Relaxed surfaces of Ti2MoFe6 (P-62m)

Miller indices refer to the conventional cell with roughly a = 8.3 Å, c = 7.9 Å. A slab's termination, or an adsorbate's site, needn't be the most stable one. Unless it was free, the lattice is the bulk crystal's, which may come from another functional.

A (10-10) slab (48 Fe, 8 Mo and 16 Ti atoms, net moment 104.4 μB), relaxed in r2SCAN with the first 24 atoms held:
72
Lattice="7.8538 0 0 0 8.3584 0 0 0 27.9874" pbc="T T F"
Fe 0 2.082 12.209
Fe 3.927 3.492 12.209
Fe 0 6.258 12.177
Fe 3.927 7.665 12.169
Fe 0 0.021 13.399
Ti 2.404 1.342 13.399
Ti 5.45 1.342 13.399
Ti 1.486 4.179 13.399
Ti 6.367 4.179 13.399
Fe 3.927 5.553 13.399
Fe 1.967 6.962 13.399
Fe 5.887 6.962 13.399
Fe 0 2.082 14.589
Fe 3.927 3.492 14.589
Fe 0 6.258 14.62
Fe 3.927 7.665 14.629
Mo 1.442 0 15.812
Mo 6.412 0 15.812
Fe 3.927 1.371 15.803
Fe 1.967 2.788 15.809
Fe 5.887 2.788 15.809
Fe 0 4.198 15.81
Ti 2.404 5.598 15.856
Ti 5.45 5.598 15.856
Fe 0 2.555 7.398
Fe 3.927 3.148 7.429
Fe 0 5.871 7.366
Fe 3.927 7.951 7.384
Fe 0 0.024 8.473
Fe 3.927 5.535 8.494
Fe 1.959 6.952 8.499
Fe 5.895 6.952 8.499
Ti 2.386 1.383 8.715
Ti 5.468 1.383 8.715
Mo 1.495 4.199 8.733
Mo 6.358 4.199 8.733
Fe 0 2.064 9.719
Fe 3.927 3.502 9.742
Fe 0 6.291 9.784
Fe 3.927 7.643 9.766
Fe 3.927 1.362 11.003
Fe 1.966 2.782 11
Fe 5.887 2.782 11
Fe 0 4.202 10.997
Ti 2.405 5.622 10.976
Ti 5.449 5.622 10.976
Mo 1.445 8.349 10.997
Mo 6.409 8.349 10.997
Fe 0 2.071 17.03
Fe 3.927 3.507 17.024
Fe 0 6.263 17.004
Fe 3.927 7.681 17.001
Ti 2.411 1.439 18.149
Ti 5.443 1.439 18.149
Fe 0 0.021 18.213
Mo 1.427 4.171 18.189
Mo 6.427 4.171 18.189
Fe 3.927 5.547 18.206
Fe 1.965 6.974 18.222
Fe 5.889 6.974 18.222
Fe 3.927 3.487 19.447
Fe 0 2.068 19.471
Fe 3.927 7.649 19.528
Fe 0 6.28 19.552
Ti 2.416 5.511 20.415
Ti 5.438 5.511 20.415
Ti 1.474 0.004 20.48
Ti 6.38 0.004 20.48
Fe 3.927 1.303 20.619
Fe 1.974 2.772 20.613
Fe 5.88 2.772 20.613
Fe 0 4.237 20.632

A (10-10) slab (48 Fe, 8 Mo and 16 Ti atoms, net moment 105.9 μB), relaxed in r2SCAN with the first 24 atoms held:
72
Lattice="7.8538 0 0 0 8.3584 0 0 0 28.0031" pbc="T T F"
Fe 0 0.021 12.185
Ti 2.404 1.342 12.185
Ti 5.45 1.342 12.185
Ti 1.486 4.179 12.185
Ti 6.367 4.179 12.185
Fe 3.927 5.553 12.185
Fe 1.967 6.962 12.185
Fe 5.887 6.962 12.185
Fe 0 2.082 13.374
Fe 3.927 3.492 13.375
Fe 0 6.258 13.406
Fe 3.927 7.665 13.415
Mo 1.442 0 14.598
Mo 6.412 0 14.598
Fe 3.927 1.371 14.589
Fe 1.967 2.788 14.595
Fe 5.887 2.788 14.595
Fe 0 4.198 14.596
Ti 2.404 5.598 14.642
Ti 5.45 5.598 14.642
Fe 0 2.079 15.822
Fe 3.927 3.501 15.818
Fe 0 6.258 15.786
Fe 3.927 7.681 15.79
Fe 3.927 5.451 7.269
Fe 1.978 6.952 7.348
Fe 5.876 6.952 7.348
Fe 0 0.051 7.4
Ti 2.372 1.416 7.571
Ti 5.482 1.416 7.571
Mo 1.388 4.27 7.604
Mo 6.465 4.27 7.604
Fe 0 2.107 8.471
Fe 3.927 3.477 8.454
Fe 3.927 7.672 8.512
Fe 0 6.276 8.571
Fe 3.927 1.361 9.788
Fe 1.97 2.786 9.785
Fe 5.884 2.786 9.785
Fe 0 4.202 9.835
Ti 2.404 5.605 9.751
Ti 5.449 5.605 9.751
Mo 1.438 8.349 9.791
Mo 6.415 8.349 9.791
Fe 0 2.082 11.002
Fe 3.927 3.486 10.997
Fe 0 6.261 10.983
Fe 3.927 7.664 10.951
Ti 2.402 1.428 16.946
Ti 5.452 1.428 16.946
Fe 0 0.027 17.013
Mo 1.441 4.173 16.984
Mo 6.413 4.173 16.984
Fe 3.927 5.543 17.005
Fe 1.965 6.972 17.008
Fe 5.889 6.972 17.008
Fe 0 2.108 18.235
Fe 3.927 3.449 18.218
Fe 0 6.255 18.282
Fe 3.927 7.679 18.271
Ti 1.51 0.02 19.328
Ti 6.344 0.02 19.328
Ti 2.394 5.515 19.276
Ti 5.459 5.515 19.276
Fe 3.927 1.362 19.493
Fe 1.965 2.778 19.487
Fe 5.889 2.778 19.487
Fe 0 4.198 19.501
Fe 0 1.781 20.64
Fe 3.927 3.775 20.616
Fe 0 6.642 20.605
Fe 3.927 7.245 20.569

A (0001) slab (48 Fe, 8 Mo and 16 Ti atoms, net moment 106 μB), relaxed in r2SCAN with the first 24 atoms held:
72
Lattice="8.3584 0 0 -4.1792 7.2385 0 0 0 28.8849" pbc="T T F"
Fe 5.576 0 11.721
Fe 1.391 2.41 11.721
Fe -2.788 4.829 11.721
Ti 2.837 0 12.158
Ti -1.419 2.457 12.158
Ti 2.76 4.781 12.158
Fe 6.984 0 13.681
Fe 0.687 1.19 13.681
Fe 4.873 1.23 13.681
Fe 2.808 2.404 13.681
Fe 0.678 3.634 13.681
Fe 4.857 3.605 13.681
Fe -1.371 4.835 13.681
Fe -3.492 6.049 13.681
Fe 0.693 6.009 13.681
Ti 2.837 0 15.204
Ti -1.419 2.457 15.204
Ti 2.76 4.781 15.204
Fe 5.576 0 15.641
Fe 1.391 2.41 15.641
Fe -2.788 4.829 15.641
Ti 0 0 16.122
Mo 4.179 2.413 16.166
Mo 0 4.826 16.166
Ti 2.953 0 7.521
Ti -1.476 2.557 7.521
Ti 2.703 4.681 7.521
Fe 5.592 0 7.684
Fe 1.383 2.396 7.684
Fe -2.796 4.842 7.684
Ti 0 0 8.337
Mo 4.179 2.413 8.432
Mo 0 4.826 8.432
Fe 2.092 1.195 9.74
Fe 6.277 1.214 9.74
Fe -0.011 2.409 9.74
Fe 4.168 4.829 9.74
Fe -2.087 6.043 9.74
Fe 2.098 6.025 9.74
Fe 4.172 0 9.762
Fe -2.086 3.613 9.762
Fe 2.093 3.625 9.762
Mo 4.179 2.413 11.208
Mo 0 4.826 11.208
Ti 0 0 11.253
Fe 4.158 0 17.615
Fe 2.098 1.189 17.609
Fe 6.28 1.223 17.609
Fe -0.02 2.411 17.609
Fe -2.079 3.601 17.615
Fe 2.1 3.638 17.615
Fe 4.159 4.827 17.609
Fe -2.081 6.05 17.609
Fe 2.101 6.016 17.609
Mo 4.179 2.413 19.029
Mo 0 4.826 19.029
Ti 0 0 19.073
Fe 5.578 0 19.579
Fe 1.39 2.408 19.579
Fe -2.789 4.831 19.579
Ti 2.83 0 20.059
Ti -1.415 2.451 20.059
Ti 2.764 4.788 20.059
Fe 6.986 0 21.477
Fe 0.686 1.188 21.477
Fe 4.878 1.229 21.483
Fe 2.804 2.399 21.483
Fe 0.676 3.628 21.483
Fe 4.855 3.61 21.483
Fe -1.375 4.839 21.483
Fe 0.699 6.01 21.483
Fe -3.493 6.05 21.477

A (10-11) slab (48 Fe, 8 Mo and 16 Ti atoms, net moment 103.8 μB), relaxed in r2SCAN with the first 29 atoms held:
72
Lattice="8.3584 0 0 4.1792 10.6808 0 0 0 24.9919" pbc="T T F"
Fe 2.097 4.969 10.442
Fe 6.279 4.947 10.466
Fe 11.166 10.292 10.461
Ti 8.358 6.868 10.575
Fe 5.576 7.221 10.901
Ti 11.196 7.543 11.197
Fe 8.34 4.141 11.341
Fe 4.873 9.496 11.325
Fe 9.045 9.469 11.354
Ti 2.76 0.767 11.454
Fe 5.57 1.056 11.785
Mo 8.358 1.444 12.139
Fe 2.1 3.31 12.242
Fe 6.279 3.335 12.216
Fe 6.984 8.663 12.229
Mo 4.179 5.2 12.319
Fe 9.75 5.588 12.673
Ti 6.94 5.878 13.004
Fe 4.161 2.504 13.117
Fe 4.873 7.829 13.133
Fe 9.045 7.856 13.104
Ti 11.196 9.782 13.261
Fe 5.576 10.104 13.557
Ti 8.358 10.457 13.883
Fe 2.1 1.697 13.992
Fe 6.277 1.676 14.015
Fe 2.808 7.034 13.996
Mo 8.358 3.565 14.093
Fe 5.57 3.949 14.451
Fe 5.431 10.088 7.501
Fe 8.804 2.012 7.827
Fe 8.33 7.413 7.821
Fe 4.983 2.085 7.884
Ti 11.107 10.649 7.919
Ti 2.93 3.895 8.132
Fe 5.672 4.295 8.179
Fe 2.77 1.233 8.601
Fe 10.469 6.566 8.588
Fe 6.261 6.68 8.636
Ti 8.356 4.752 8.675
Mo 4.151 8.464 9.031
Fe 9.757 8.783 9.093
Ti 6.999 9.22 9.428
Fe 4.833 0.457 9.541
Fe 4.175 5.754 9.516
Fe 0.676 0.418 9.561
Ti 6.927 2.35 9.798
Fe 1.381 2.691 9.959
Mo 4.178 3.073 10.418
Ti 2.735 4.278 14.674
Fe 8.351 0.887 14.882
Fe 4.866 6.225 14.904
Fe 9.027 6.187 14.889
Ti 6.955 8.126 15.005
Fe 9.768 8.51 15.356
Mo 4.19 8.83 15.665
Fe 2.188 0.02 15.809
Fe 6.97 5.395 15.833
Fe 6.241 0.123 15.883
Ti 4.131 1.993 15.866
Fe 1.37 2.346 16.281
Ti 7.029 2.698 16.393
Ti 2.751 6.426 16.642
Fe 4.839 4.533 16.666
Fe 9.064 4.627 16.729
Fe 8.398 9.956 16.768
Mo 8.256 7.287 17.129
Fe 5.506 6.907 17.17
Mo 12.498 10.657 17.214
Fe 2.807 3.785 17.508
Fe 10.503 8.814 17.606
Fe 6.284 9.063 17.557
